Relaxed point defects in Bi7Ta3O18 (P1)

Each is one defect in a periodic cell, named by the atoms that it adds and removes. Nearby atoms may have rearranged, and its site needn't be the most stable one. Unless it was free, the lattice is the bulk crystal's, which may come from another functional.

W in place of one Ta atom (Bi28O72Ta11W, charge -1, atomic moments summing to 1.8 μB), loosely relaxed in r2SCAN:
112
Lattice="-6.6452 -7.6147 0.0371 -6.6654 7.6114 0.032 1.1461 3.792 -16.2097" pbc="T T T"
Bi -5.483 -3.802 -16.155
Bi -5.481 3.81 -16.163
Bi -2.372 1.892 -15.978
Bi -2.322 5.704 -15.961
Bi -9.047 1.869 -15.929
Bi -8.999 5.673 -15.921
O -4.503 5.981 -15.257
O -4.489 -1.668 -15.238
O -7.308 -0.037 -15.183
O -4.464 1.603 -15.231
O -7.329 7.591 -15.191
O -4.496 9.2 -15.225
O -7.9 3.805 -15.067
O -1.247 3.836 -15.097
O -2.384 1.638 -13.691
O -9.049 5.964 -13.661
O -2.414 6.018 -13.729
O -9.067 1.568 -13.631
O -10.714 3.767 -13.601
O -4.069 3.837 -13.584
W -4.425 1.885 -13.196
Ta -4.388 5.685 -13.166
Ta -4.438 -1.919 -13.121
Bi -7.508 0.026 -13.109
Ta -11.096 1.895 -13.132
O -6.335 2.158 -13.072
Bi -7.53 7.584 -13.128
Bi -7.934 3.815 -12.973
Bi -1.332 3.768 -12.995
O -6.315 5.358 -12.964
O -4.901 7.61 -12.966
O -6.337 9.866 -12.999
O -6.296 -2.327 -12.918
O -4.842 -0.067 -12.939
O -3.704 -2.172 -11.367
O -3.819 2.073 -11.373
O -3.718 5.535 -11.382
O -10.484 2.106 -11.314
O -2.79 -0.009 -9.767
O -9.431 0.013 -9.723
O -7.994 2.329 -9.677
O -1.34 2.311 -9.733
Bi -6.267 -3.721 -9.639
O -7.964 -2.266 -9.59
Ta -3.191 1.904 -9.566
Bi -6.269 3.897 -9.64
O -7.974 5.339 -9.597
Ta -3.218 -1.885 -9.47
Bi -6.689 -0.036 -9.514
Ta -9.829 1.907 -9.491
Ta -3.235 5.734 -9.467
Bi -6.698 7.593 -9.517
O -5.221 -1.616 -9.17
O -5.233 6.004 -9.164
O -3.621 3.818 -9.132
O -11.857 1.56 -8.966
O -5.202 1.57 -9.011
O -10.276 3.801 -9.046
O -6.349 -3.868 -7.544
O -9.733 -1.582 -7.453
O -3.079 -1.595 -7.48
O -3.096 1.611 -7.492
O -6.349 3.753 -7.549
O -6.916 0.077 -7.436
O -9.75 1.603 -7.45
O -6.932 7.698 -7.44
Bi -11.975 1.831 -6.678
Bi -5.313 1.832 -6.72
Bi -8.685 3.803 -6.668
Bi -2.03 3.797 -6.709
Bi -5.382 -2.04 -6.173
Bi -8.793 -0.026 -6.17
Bi -2.149 -0.022 -6.218
Bi -5.393 5.578 -6.18
O -10.721 3.795 -5.673
O -4.068 3.803 -5.715
O -11.04 -0.056 -5.4
O -4.391 -0.056 -5.437
O -7.771 5.384 -5.358
O -7.765 -2.234 -5.349
O -7.79 2.293 -5.291
O -1.137 2.307 -5.319
O -5.578 -2.276 -3.869
O -5.589 5.339 -3.877
O -7.164 0.007 -3.796
O -0.509 0.012 -3.833
O -5.579 2.212 -3.556
O -5.568 -5.405 -3.548
Ta -7.547 1.891 -3.364
Ta -0.893 1.893 -3.396
Bi -4.022 -3.863 -3.313
Ta -7.572 -1.897 -3.32
Bi -4.036 3.757 -3.323
Ta -7.585 5.719 -3.327
O -9.433 -1.514 -3.165
O -2.782 -1.511 -3.205
Bi -11.123 0.04 -3.201
Bi -4.467 0.044 -3.237
O -9.479 1.533 -3.172
O -2.823 1.535 -3.205
O -7.833 -3.798 -2.873
O -7.852 3.816 -2.891
O -7.035 -1.557 -1.483
O -7.051 6.057 -1.494
O -7.24 -6.041 -1.384
O -7.247 1.57 -1.395
O -4.446 3.865 -1.061
O -4.425 -3.768 -1.045
O -11.195 -0.003 -0.582
O -4.534 0.01 -0.619
Bi -6.594 -3.849 -0.376
Bi -6.615 3.765 -0.388

W in place of one Ta atom (Bi28O72Ta11W, atomic moments summing to 0.9 μB), loosely relaxed in r2SCAN:
112
Lattice="-6.6452 -7.6147 0.0371 -6.6654 7.6114 0.032 1.1461 3.792 -16.2097" pbc="T T T"
Bi -5.499 -3.809 -16.17
Bi -5.507 3.8 -16.172
Bi -2.404 1.872 -15.956
Bi -2.353 5.679 -15.962
Bi -9.054 1.873 -15.933
Bi -9.012 5.68 -15.92
O -4.498 -1.661 -15.231
O -7.33 -0.021 -15.181
O -4.49 1.594 -15.206
O -4.502 5.959 -15.234
O -7.341 7.595 -15.178
O -4.498 9.194 -15.215
O -1.277 3.811 -15.068
O -7.926 3.803 -15.043
O -9.074 5.991 -13.662
O -2.416 5.995 -13.703
O -9.072 1.588 -13.629
O -2.419 1.589 -13.648
O -10.747 3.777 -13.593
O -4.079 3.787 -13.586
Ta -4.422 -1.936 -13.134
Bi -7.556 -0.008 -13.124
Ta -11.107 1.887 -13.13
Ta -4.441 1.883 -13.14
Ta -4.425 5.68 -13.138
Bi -7.56 7.596 -13.12
O -4.86 -0.035 -12.951
O -6.334 2.23 -12.983
Bi -1.313 3.791 -12.972
O -4.88 7.595 -12.958
O -6.343 9.855 -12.99
O -6.304 -2.297 -12.927
Bi -7.957 3.785 -12.947
O -6.312 5.321 -12.94
O -3.73 -2.164 -11.387
O -3.731 5.51 -11.39
O -10.483 2.112 -11.327
O -3.861 2.077 -11.338
O -9.446 0.01 -9.759
O -2.855 0.001 -9.772
O -7.995 2.323 -9.665
O -1.443 2.328 -9.728
Bi -6.156 -3.642 -9.633
O -7.957 -2.273 -9.613
Bi -6.223 3.876 -9.644
O -7.972 5.337 -9.632
Ta -3.181 -1.863 -9.475
Bi -6.677 0.013 -9.51
Ta -9.831 1.902 -9.495
W -3.179 1.912 -9.514
Ta -3.201 5.725 -9.46
Bi -6.649 7.574 -9.516
O -5.23 -1.619 -9.185
O -5.227 5.995 -9.17
O -10.307 3.809 -9.081
O -3.65 3.826 -9.147
O -11.855 1.556 -8.972
O -5.177 1.585 -9.008
O -6.33 -3.862 -7.551
O -6.343 3.752 -7.55
O -9.715 -1.575 -7.467
O -3.068 -1.611 -7.493
O -9.751 1.604 -7.46
O -3.079 1.617 -7.498
O -6.903 0.102 -7.435
O -6.914 7.68 -7.443
Bi -11.969 1.836 -6.671
Bi -5.32 1.851 -6.682
Bi -8.67 3.799 -6.676
Bi -2.018 3.79 -6.712
Bi -5.371 -2.04 -6.16
Bi -8.779 -0.021 -6.172
Bi -2.134 -0.031 -6.233
Bi -5.389 5.582 -6.172
O -10.705 3.79 -5.665
O -4.054 3.803 -5.708
O -7.761 -2.233 -5.355
O -11.029 -0.059 -5.402
O -4.374 -0.057 -5.433
O -7.767 5.384 -5.364
O -7.742 2.283 -5.322
O -1.129 2.297 -5.332
O -5.566 -2.28 -3.876
O -5.578 5.344 -3.882
O -7.149 0.001 -3.81
O -7.17 7.618 -3.81
O -5.557 -5.411 -3.577
O -5.56 2.203 -3.592
Ta -7.53 1.886 -3.376
Ta -0.882 1.891 -3.406
Bi -4.016 -3.868 -3.315
Ta -7.569 -1.898 -3.328
Bi -4.029 3.75 -3.32
Ta -7.577 5.714 -3.333
O -9.425 -1.515 -3.163
O -2.77 -1.518 -3.202
Bi -11.112 0.042 -3.21
Bi -4.454 0.042 -3.239
O -9.46 1.532 -3.217
O -2.81 1.537 -3.202
O -7.818 -3.8 -2.882
O -7.829 3.808 -2.901
O -7.026 -1.567 -1.49
O -7.034 6.041 -1.497
O -7.212 -6.04 -1.399
O -7.223 1.566 -1.414
O -4.459 3.839 -1.055
O -4.444 -3.776 -1.039
O -11.209 -0.001 -0.567
O -4.552 0.001 -0.601
Bi -6.607 -3.847 -0.379
Bi -6.618 3.768 -0.383

W in place of one Ta atom (Bi28O72Ta11W, charge +1), loosely relaxed in HSE06:
112
Lattice="-6.6452 -7.6147 0.0371 -6.6654 7.6114 0.032 1.1461 3.792 -16.2097" pbc="T T T"
Bi -2.417 1.889 -15.964
Bi -9.064 1.875 -15.923
Bi -9.019 5.666 -15.919
Bi -2.365 5.665 -15.947
O -4.519 -1.704 -15.257
O -7.339 -0.025 -15.19
O -4.487 1.595 -15.226
O -4.51 5.963 -15.241
O -7.339 7.571 -15.195
O -4.487 9.204 -15.221
O -7.938 3.808 -15.056
O -1.274 3.809 -15.09
O -2.418 1.583 -13.692
O -9.094 6.001 -13.683
O -2.429 5.993 -13.705
O -9.068 1.584 -13.641
O -10.746 3.779 -13.56
O -4.088 3.784 -13.594
Ta -4.435 1.885 -13.169
Bi -7.57 7.595 -13.152
Ta -4.408 -1.938 -13.122
Bi -7.559 -0.018 -13.147
Ta -11.091 1.881 -13.134
Ta -4.42 5.678 -13.128
O -6.295 -2.29 -12.952
O -4.837 -0.027 -13.001
O -6.317 2.231 -13.017
Bi -7.916 3.779 -12.974
Bi -1.259 3.784 -13.007
O -6.305 5.324 -12.958
O -4.85 7.587 -12.983
O -6.329 9.84 -13.02
O -3.744 -2.115 -11.376
O -3.826 2.075 -11.368
O -3.755 5.503 -11.375
O -10.484 2.077 -11.328
O -2.821 0.006 -9.763
O -9.477 0.004 -9.716
O -8.007 2.323 -9.68
O -1.351 2.325 -9.707
Bi -6.278 -3.697 -9.607
O -7.983 -2.261 -9.579
Bi -6.297 3.914 -9.618
O -7.991 5.354 -9.606
Bi -6.663 -0.025 -9.51
Ta -9.83 1.91 -9.503
Ta -3.172 1.91 -9.539
Ta -3.236 5.732 -9.455
Bi -6.67 7.591 -9.509
Ta -3.221 -1.877 -9.444
O -5.229 -1.619 -9.157
O -5.242 5.993 -9.15
O -10.275 3.811 -9.093
O -3.623 3.81 -9.133
O -11.847 1.56 -8.953
O -5.197 1.565 -9.001
O -6.333 -3.872 -7.522
O -9.751 -1.585 -7.45
O -3.069 -1.581 -7.492
O -9.733 1.631 -7.45
O -3.093 1.612 -7.495
O -6.351 3.745 -7.533
O -6.908 0.103 -7.445
O -6.921 7.712 -7.443
Bi -5.312 1.83 -6.76
Bi -11.967 1.827 -6.703
Bi -2.009 3.796 -6.671
Bi -8.684 3.794 -6.627
Bi -5.368 -2.044 -6.154
Bi -8.79 -0.024 -6.216
Bi -2.13 -0.007 -6.243
Bi -5.345 5.573 -6.187
O -4.041 3.836 -5.683
O -10.706 3.817 -5.649
O -7.732 -2.226 -5.355
O -11.015 -0.072 -5.399
O -4.374 -0.051 -5.426
O -7.802 2.31 -5.26
O -1.134 2.276 -5.328
O -7.755 5.394 -5.301
O -5.563 -2.266 -3.866
O -5.608 5.359 -3.869
O -7.148 0.018 -3.768
O -7.182 7.587 -3.795
O -5.563 -5.413 -3.569
O -5.558 2.181 -3.539
Ta -7.549 1.87 -3.369
Ta -0.884 1.885 -3.406
Bi -4.067 -3.877 -3.31
Ta -7.562 -1.913 -3.333
Bi -4.479 0.112 -3.278
Bi -4.049 3.756 -3.303
W -7.562 5.71 -3.34
O -9.411 -1.513 -3.193
O -2.665 -1.521 -3.216
Bi -11.084 0.028 -3.23
O -2.812 1.555 -3.218
O -9.461 1.548 -3.15
O -7.811 -3.809 -2.911
O -7.778 3.869 -2.944
O -7.019 6.063 -1.6
O -7.047 -1.569 -1.497
O -7.221 -6.047 -1.416
O -7.243 1.612 -1.391
O -4.464 -3.774 -1.041
O -4.456 3.827 -1.045
O -11.209 -0.004 -0.572
O -4.568 0.005 -0.594
Bi -6.598 -3.836 -0.367
Bi -6.592 3.738 -0.349
Bi -6.609 -7.552 0.027
Bi -6.656 0.012 0.006

W in place of one Ta atom (Bi28O72Ta11W, atomic moments summing to 1 μB), loosely relaxed in HSE06:
112
Lattice="-6.6452 -7.6147 0.0371 -6.6654 7.6114 0.032 1.1461 3.792 -16.2097" pbc="T T T"
Bi -2.423 1.88 -15.956
Bi -9.069 1.876 -15.924
Bi -9.044 5.666 -15.92
Bi -2.386 5.665 -15.948
O -4.5 -1.668 -15.238
O -7.345 -0.015 -15.19
O -4.482 1.598 -15.209
O -4.491 5.943 -15.221
O -7.36 7.615 -15.198
O -4.492 9.199 -15.217
O -7.95 3.807 -15.054
O -1.297 3.807 -15.086
O -2.418 1.586 -13.671
O -9.081 5.999 -13.674
O -2.414 5.993 -13.694
O -9.071 1.584 -13.64
O -4.075 3.781 -13.567
O -10.737 3.78 -13.548
Ta -4.438 1.885 -13.161
Bi -7.57 7.605 -13.154
Ta -4.409 -1.935 -13.131
Bi -7.559 -0.014 -13.148
Ta -11.094 1.884 -13.132
Ta -4.42 5.679 -13.134
O -6.294 -2.289 -12.952
O -4.847 -0.025 -12.982
O -6.319 2.241 -13.011
Bi -7.925 3.788 -12.974
Bi -1.271 3.795 -13.004
O -6.304 5.322 -12.961
O -4.855 7.59 -12.979
O -6.328 9.85 -13.015
O -3.737 -2.109 -11.383
O -3.837 2.069 -11.356
O -3.75 5.508 -11.38
O -10.487 2.073 -11.327
O -2.813 0.004 -9.774
O -9.47 0.004 -9.738
O -8.007 2.323 -9.68
O -1.35 2.324 -9.715
Bi -6.274 -3.7 -9.615
O -7.976 -2.263 -9.612
Bi -6.286 3.912 -9.622
O -7.986 5.348 -9.619
Bi -6.663 -0.027 -9.509
Ta -9.828 1.905 -9.5
Ta -3.17 1.905 -9.528
Ta -3.228 5.733 -9.455
Bi -6.673 7.588 -9.515
Ta -3.218 -1.879 -9.45
O -5.226 -1.618 -9.171
O -5.239 5.995 -9.163
O -10.278 3.809 -9.106
O -3.622 3.811 -9.141
O -11.854 1.561 -8.965
O -5.199 1.559 -8.998
O -6.34 -3.868 -7.535
O -9.717 -1.58 -7.472
O -3.06 -1.572 -7.508
O -9.749 1.597 -7.466
O -3.09 1.608 -7.5
O -6.349 3.743 -7.539
O -6.91 0.097 -7.444
O -6.923 7.709 -7.45
Bi -11.962 1.829 -6.708
Bi -5.31 1.821 -6.747
Bi -2.014 3.8 -6.671
Bi -8.655 3.787 -6.621
Bi -8.779 -0.015 -6.199
Bi -2.117 -0.041 -6.233
Bi -5.386 5.569 -6.173
Bi -5.381 -2.058 -6.136
O -4.045 3.828 -5.68
O -10.703 3.806 -5.647
O -7.72 -2.231 -5.361
O -11.037 -0.057 -5.405
O -4.384 -0.055 -5.435
O -7.739 5.411 -5.395
O -7.78 2.259 -5.3
O -1.116 2.301 -5.327
O -5.558 -2.273 -3.861
O -5.611 5.349 -3.881
O -7.129 0.01 -3.785
O -7.128 7.641 -3.754
O -5.545 2.176 -3.557
O -5.549 -5.4 -3.539
Ta -0.879 1.894 -3.413
Bi -4.05 -3.873 -3.307
Ta -7.562 -1.887 -3.326
O -2.655 -1.513 -3.259
Bi -4.508 0.132 -3.287
Ta -7.558 1.909 -3.345
Bi -4.037 3.758 -3.314
W -7.559 5.729 -3.347
O -9.417 -1.514 -3.214
Bi -11.103 0.041 -3.24
O -9.462 1.538 -3.179
O -2.809 1.557 -3.233
O -7.806 -3.791 -2.898
O -7.775 3.802 -2.917
O -7.06 -1.563 -1.487
O -7.013 5.98 -1.493
O -7.248 -6.008 -1.382
O -7.231 1.562 -1.405
O -4.472 3.848 -1.053
O -4.466 -3.777 -1.045
O -11.221 0.002 -0.569
O -4.571 0.006 -0.604
Bi -6.613 -3.857 -0.377
Bi -6.616 3.791 -0.387
Bi -0.005 0.013 -0.062
Bi -6.653 0.013 0.016

W in place of one Ta atom (Bi28O72Ta11W, charge -1), loosely relaxed in HSE06:
112
Lattice="-6.6452 -7.6147 0.0371 -6.6654 7.6114 0.032 1.1461 3.792 -16.2097" pbc="T T T"
Bi -1.912 2.041 -16.146
Bi -9.091 2.062 -15.895
Bi -9.133 5.706 -15.938
Bi -2.396 5.821 -15.948
O -4.534 6.015 -15.198
O -4.556 9.268 -15.217
O -4.491 -1.532 -15.137
O -7.337 0.004 -15.13
O -4.778 1.607 -15.108
O -7.366 7.848 -15.136
O -7.918 3.767 -15.015
O -1.259 3.846 -14.966
O -2.461 6.054 -13.652
O -9.116 1.629 -13.633
O -4.12 3.823 -13.595
O -9.073 6.022 -13.614
O -2.462 1.675 -13.466
O -10.731 3.818 -13.501
Ta -4.49 1.91 -13.193
Ta -4.461 -1.904 -13.112
Bi -7.61 0.055 -13.1
Ta -11.135 1.934 -13.116
Ta -4.449 5.724 -13.117
Bi -7.697 7.679 -13.099
O -4.842 0.01 -12.868
Bi -7.944 3.843 -12.931
Bi -1.361 3.788 -12.902
O -6.311 5.346 -12.912
O -4.852 7.63 -12.947
O -6.346 9.924 -12.927
O -6.31 -2.268 -12.85
O -6.358 2.281 -12.827
O -3.732 -2.105 -11.352
O -3.755 5.492 -11.357
O -10.497 2.083 -11.307
O -3.919 2.162 -11.289
O -2.819 0.012 -9.754
O -1.363 2.334 -9.754
O -9.461 -0.003 -9.724
O -8.009 2.321 -9.679
Bi -6.271 -3.715 -9.643
O -7.977 -2.268 -9.57
Ta -3.2 1.923 -9.569
Bi -6.306 3.878 -9.631
O -7.983 5.347 -9.601
Ta -3.218 -1.879 -9.468
Bi -6.666 -0.046 -9.523
Ta -9.837 1.902 -9.494
Ta -3.24 5.726 -9.464
Bi -6.678 7.584 -9.54
O -5.235 -1.634 -9.153
O -5.239 5.999 -9.16
O -10.268 3.802 -9.088
O -3.618 3.82 -9.082
O -11.851 1.547 -8.963
O -5.201 1.539 -8.975
O -6.322 -3.914 -7.564
O -9.77 -1.574 -7.45
O -3.088 -1.596 -7.499
O -6.909 0.101 -7.457
O -9.722 1.608 -7.463
O -3.099 1.621 -7.481
O -6.337 3.702 -7.541
O -6.942 7.719 -7.479
Bi -5.318 1.804 -6.759
Bi -12.029 1.818 -6.686
Bi -8.715 3.748 -6.652
Bi -1.972 3.763 -6.698
Bi -2.143 0.005 -6.26
Bi -5.234 5.574 -6.279
Bi -5.34 -2.067 -6.173
Bi -8.781 -0.009 -6.192
O -10.726 3.77 -5.702
O -3.976 3.828 -5.706
O -7.75 -2.232 -5.358
O -10.983 -0.109 -5.38
O -4.378 -0.131 -5.449
O -1.014 2.249 -5.428
O -7.86 2.263 -5.271
O -7.861 5.345 -5.3
O -5.565 5.27 -4.066
O -5.568 -2.337 -3.889
O -7.198 7.539 -3.92
O -7.153 -0.014 -3.777
O -5.556 2.111 -3.632
O -5.575 -5.493 -3.547
O -2.842 1.534 -3.51
Ta -0.899 1.86 -3.415
Bi -4.07 3.734 -3.374
W -7.522 5.692 -3.43
Bi -4.095 -3.939 -3.276
Ta -7.553 -1.94 -3.35
Bi -4.501 0.136 -3.283
Ta -7.576 1.858 -3.345
Bi -11.102 -0.045 -3.182
O -9.407 -1.568 -3.144
O -9.47 1.483 -3.138
O -7.839 -3.852 -2.979
O -2.551 -1.57 -2.961
O -7.725 3.82 -2.973
O -6.603 5.979 -1.834
O -0.841 1.393 -1.561
O -6.966 -1.594 -1.528
O -7.218 1.613 -1.418
O -4.49 -3.961 -1.117
O -4.509 3.694 -1.06
O -4.509 0.214 -0.721
O -11.158 0.078 -0.577
Bi -6.6 3.775 -0.359
Bi -6.577 -3.757 -0.248
Bi -0.341 -0.212 -0.121
Bi -6.527 -0.007 -0.014

Zr in place of one Bi atom (Bi27O72Ta12Zr, charge +1), loosely relaxed in r2SCAN:
112
Lattice="-6.6452 -7.6147 0.0371 -6.6654 7.6114 0.032 1.1461 3.792 -16.2097" pbc="T T T"
Bi -2.377 1.884 -16.008
Bi -2.359 5.682 -15.988
Bi -9.026 1.869 -15.923
Bi -8.997 5.671 -15.931
O -4.492 -1.662 -15.255
O -4.515 5.963 -15.252
O -7.312 -0.024 -15.169
O -4.488 1.574 -15.248
O -7.323 7.586 -15.18
O -4.489 9.209 -15.232
O -1.26 3.801 -15.114
O -7.903 3.799 -15.043
O -2.413 1.589 -13.687
O -9.072 5.991 -13.662
O -2.42 5.989 -13.703
O -9.065 1.584 -13.63
O -10.738 3.781 -13.584
O -4.089 3.787 -13.639
Ta -4.42 1.888 -13.159
Ta -4.395 -1.94 -13.108
Bi -7.536 -0.031 -13.109
Ta -11.085 1.888 -13.13
Ta -4.414 5.678 -13.133
Bi -7.562 7.606 -13.118
O -6.3 -2.279 -12.951
O -4.833 -0.021 -12.967
O -6.311 2.231 -12.996
Bi -1.277 3.787 -13.013
O -6.3 5.325 -12.952
O -4.842 7.589 -12.97
O -6.328 9.843 -13.02
Bi -7.927 3.782 -12.944
O -3.753 -2.145 -11.363
O -3.812 2.135 -11.364
O -3.752 5.474 -11.363
O -10.496 2.111 -11.31
O -2.784 0.011 -9.895
O -9.489 0.007 -9.707
Bi -6.209 -3.692 -9.572
O -8.006 2.315 -9.648
O -1.32 2.333 -9.633
Bi -6.259 3.863 -9.61
O -7.973 5.316 -9.59
O -7.969 -2.252 -9.536
Bi -6.664 -0.026 -9.498
Ta -9.847 1.917 -9.48
Ta -3.15 1.886 -9.524
Ta -3.231 5.726 -9.452
Ta -3.18 -1.845 -9.408
Bi -6.697 7.608 -9.419
O -5.203 -1.603 -9.119
O -10.282 3.828 -9.051
O -3.617 3.8 -9.095
O -5.239 5.991 -9.096
O -5.184 1.578 -9.002
O -11.867 1.589 -8.912
O -6.274 -3.777 -7.455
O -2.966 -1.418 -7.524
O -3.049 1.502 -7.508
O -6.306 3.693 -7.502
O -9.777 -1.61 -7.417
O -6.876 0.08 -7.421
O -9.745 1.629 -7.431
O -7.017 7.677 -7.336
Bi -5.198 1.839 -6.719
Bi -2.007 3.749 -6.741
Bi -8.674 3.839 -6.676
Bi -11.883 1.88 -6.582
Bi -5.246 5.615 -6.303
Bi -5.371 -2.028 -6.186
Bi -8.733 0.002 -6.167
Zr -2.023 -0.02 -6.124
O -4.033 3.803 -5.772
O -10.735 3.802 -5.74
O -7.706 -2.269 -5.408
O -10.987 -0.048 -5.397
O -1.444 2.066 -5.392
O -8.116 5.555 -5.357
O -3.92 -0.042 -5.317
O -7.927 2.31 -5.277
O -0.877 0.005 -4.101
O -5.708 5.349 -3.999
O -5.574 -2.255 -3.892
O -7.225 0.01 -3.88
O -5.668 -5.41 -3.797
O -5.634 2.219 -3.628
Ta -7.575 -1.891 -3.37
Ta -7.565 1.885 -3.377
Ta -0.946 1.895 -3.412
Ta -7.638 5.704 -3.351
Bi -4.061 -3.879 -3.315
Bi -4.102 3.747 -3.325
O -9.453 -1.517 -3.219
Bi -11.099 0.008 -3.205
Bi -4.378 0.018 -3.167
O -9.519 1.519 -3.099
O -7.875 -3.809 -3.012
O -2.825 -1.576 -2.874
O -2.876 1.625 -2.932
O -7.899 3.818 -2.939
O -6.919 6.132 -1.626
O -7.072 -6.12 -1.54
O -7.053 -1.569 -1.536
O -7.233 1.586 -1.412
O -4.452 -3.806 -1.087
O -4.454 3.826 -1.069
O -11.155 -0.012 -0.574
O -4.55 0.002 -0.616
Bi -6.605 3.751 -0.374
Bi -6.577 -3.839 -0.348
Bi -13.249 -0.001 0.035
Bi -6.655 0.008 0.015

Zr in place of one Bi atom (Bi27O72Ta12Zr, charge -1), loosely relaxed in r2SCAN:
112
Lattice="-6.6452 -7.6147 0.0371 -6.6654 7.6114 0.032 1.1461 3.792 -16.2097" pbc="T T T"
Bi -5.51 -3.769 -16.093
Bi -2.49 1.819 -16.121
Bi -9.089 1.894 -16.102
Bi -5.546 3.822 -16.122
Bi -9.077 5.74 -16.062
Bi -2.405 5.689 -16.138
O -7.138 0.013 -15.343
O -1.204 3.783 -15.262
O -4.523 -1.499 -15.237
O -4.539 1.427 -15.221
O -7.831 3.89 -15.19
O -4.44 5.909 -15.193
O -4.425 9.265 -15.189
O -2.276 1.589 -13.84
O -8.931 6.025 -13.809
O -2.27 6.012 -13.771
O -8.92 1.609 -13.674
O -10.515 3.822 -13.599
O -3.87 3.764 -13.639
Bi -7.434 -0.003 -13.271
Ta -4.333 1.864 -13.254
Bi -7.267 7.594 -13.293
Ta -4.302 -1.887 -13.21
Bi -1.244 3.735 -13.161
Ta -10.928 1.915 -13.138
O -6.182 2.296 -13.09
Bi -7.886 3.857 -13.097
Ta -4.247 5.674 -13.135
O -6.153 9.903 -13.059
O -6.152 -2.322 -13.049
O -4.723 -0.011 -12.865
O -6.121 5.305 -12.945
O -4.56 7.605 -12.878
O -3.607 -2.122 -11.408
O -3.711 2.106 -11.397
O -3.548 5.4 -11.389
O -10.365 2.202 -11.308
O -9.436 0.015 -9.744
O -2.754 0.015 -9.696
O -1.316 2.329 -9.687
Bi -6.302 -3.737 -9.616
O -7.922 -2.229 -9.558
Ta -3.17 1.919 -9.57
O -7.957 2.308 -9.613
Bi -6.287 3.916 -9.647
O -7.935 5.391 -9.594
Bi -6.764 7.572 -9.593
Ta -3.223 -1.886 -9.5
Bi -6.69 -0.039 -9.539
Ta -9.807 1.917 -9.489
Ta -3.221 5.738 -9.456
O -5.198 6.022 -9.269
O -5.176 -1.585 -9.19
O -3.583 3.815 -9.079
O -11.829 1.579 -8.988
O -5.164 1.56 -9.026
O -10.208 3.823 -9.028
O -6.368 3.784 -7.551
O -6.363 -3.878 -7.516
O -9.707 -1.585 -7.451
O -3.052 -1.621 -7.468
O -6.934 0.079 -7.462
O -3.083 1.641 -7.465
O -6.925 7.704 -7.451
O -9.758 1.592 -7.426
Bi -11.982 1.777 -6.744
Bi -5.305 1.814 -6.749
Bi -2.12 3.816 -6.651
Bi -8.693 3.811 -6.605
Bi -5.401 -2.046 -6.153
Bi -8.815 -0.018 -6.163
Bi -2.175 -0.046 -6.238
Bi -5.485 5.568 -6.118
O -4.074 -3.769 -5.692
O -4.15 3.805 -5.71
O -4.404 -0.05 -5.503
O -11.023 -0.088 -5.434
O -7.785 5.392 -5.285
O -7.894 -2.263 -5.185
O -7.829 2.264 -5.183
O -1.361 2.393 -5.111
O -5.632 -2.298 -3.861
O -5.631 5.346 -3.785
O -0.549 0.025 -3.678
O -5.617 -5.436 -3.588
O -7.167 -0.027 -3.55
O -5.612 2.173 -3.435
Bi -4.105 -3.86 -3.316
Ta -0.928 1.902 -3.309
Ta -7.61 -1.9 -3.231
O -2.834 -1.564 -3.182
Bi -11.164 0.044 -3.19
Bi -4.5 0.072 -3.195
Ta -7.601 1.914 -3.246
Bi -4.109 3.757 -3.243
Ta -7.638 5.715 -3.202
O -9.507 1.506 -3.098
O -9.46 -1.559 -2.964
O -2.825 1.525 -2.898
O -7.845 3.813 -2.836
O -7.734 -3.804 -2.552
O -7.086 -1.748 -1.288
O -7.255 6.084 -1.35
O -7.163 -5.848 -1.224
O -4.877 -3.726 -1.229
O -7.415 1.599 -1.24
O -4.447 3.871 -1.039
O -11.307 -0.159 -0.757
O -4.686 0.22 -0.84
Zr -6.711 -3.827 -0.486
Bi -6.846 3.766 -0.057
O -9.117 3.84 -0.007
